Relaxed structures from a DFT study of these cases:
- solid Ru(C5H4Br)(C5H5) (C5H4Br has SMILES Brc1ccc[cH-]1); molecular crystal, 2 formula units per primitive cell
- gaseous Ru(C5H4Br)(C5H5) (C5H4Br has SMILES Brc1ccc[cH-]1); 2 formula units per primitive cell

They can include metastable forms, forms that only their symmetry keeps from distorting, and reference structures, such as a clean host or a free molecule. Many lattices were held, and may come from another functional.

The crystal (Ru(C5H4Br)(C5H5)), relaxed in rev-vdW-DF2 with the lattice free:
{"group": "P2_1/m", "cell": {"a": 7.116, "b": 8.986, "c": 7.251, "beta": 109.38}, "sites": [["Br", "2e", 0.1306, 0.75, 0.4552], ["C", "2e", 0.0339, 0.25, 0.1386], ["C", "2e", 0.1457, 0.25, 0.6956], ["C", "4f", 0.156, 0.1207, 0.2048], ["C", "4f", 0.2673, 0.1195, 0.7541], ["C", "4f", 0.3539, 0.1702, 0.3121], ["C", "4f", 0.4672, 0.1701, 0.8518], ["H", "2e", 0.1241, 0.75, 0.9467], ["H", "4f", 0.1064, 0.0055, 0.1806], ["H", "4f", 0.2167, 0.0049, 0.7239], ["H", "4f", 0.4046, 0.5974, 0.0864], ["H", "4f", 0.4809, 0.0985, 0.3827], ["Ru", "2e", 0.2701, 0.25, 0.0089]]}

A free molecule (1 Br, 10 C, 9 H and 1 Ru atoms), relaxed in rev-vdW-DF2:
21
pbc="F F F"
H 0.09 2.524 -1.407
H 2.019 0.712 -1.998
H -2.291 1.227 -1.349
H 0.832 -1.712 -2.286
H -1.832 -1.394 -1.885
H 1.298 -2.336 1.31
H -1.364 -2.017 1.711
H 2.485 0.11 1.55
H -1.832 0.626 2.2
Br 0.671 2.676 2.331
C -0.065 1.463 -1.59
C 0.956 0.503 -1.895
C -1.323 0.776 -1.551
C 0.329 -0.779 -2.045
C -1.08 -0.611 -1.833
C 0.792 -1.395 1.513
C -0.618 -1.226 1.726
C 1.424 -0.111 1.628
C -0.875 0.164 1.975
C 0.388 0.843 1.907
Ru -0.007 -0.044 -0.011

A free molecule (1 Br, 10 C, 9 H and 1 Ru atoms), relaxed in rev-vdW-DF2:
21
pbc="F F F"
H -2.456 -1.181 -0.986
H -0.22 -1.465 -2.491
H -1.804 -1.714 1.595
H 1.816 -2.175 -0.841
H 0.837 -2.323 1.683
H 2.507 1.217 1.055
H 0.271 1.502 2.56
H 1.836 1.678 -1.549
H -1.792 2.139 0.892
Br -1.207 2.517 -2.27
C -1.471 -1.461 -0.619
C -0.288 -1.612 -1.415
C -1.125 -1.738 0.746
C 0.789 -1.982 -0.542
C 0.271 -2.062 0.792
C 1.515 1.459 0.682
C 0.33 1.61 1.479
C 1.168 1.69 -0.691
C -0.763 1.936 0.608
C -0.237 1.977 -0.727
Ru 0.025 -0.013 0.04
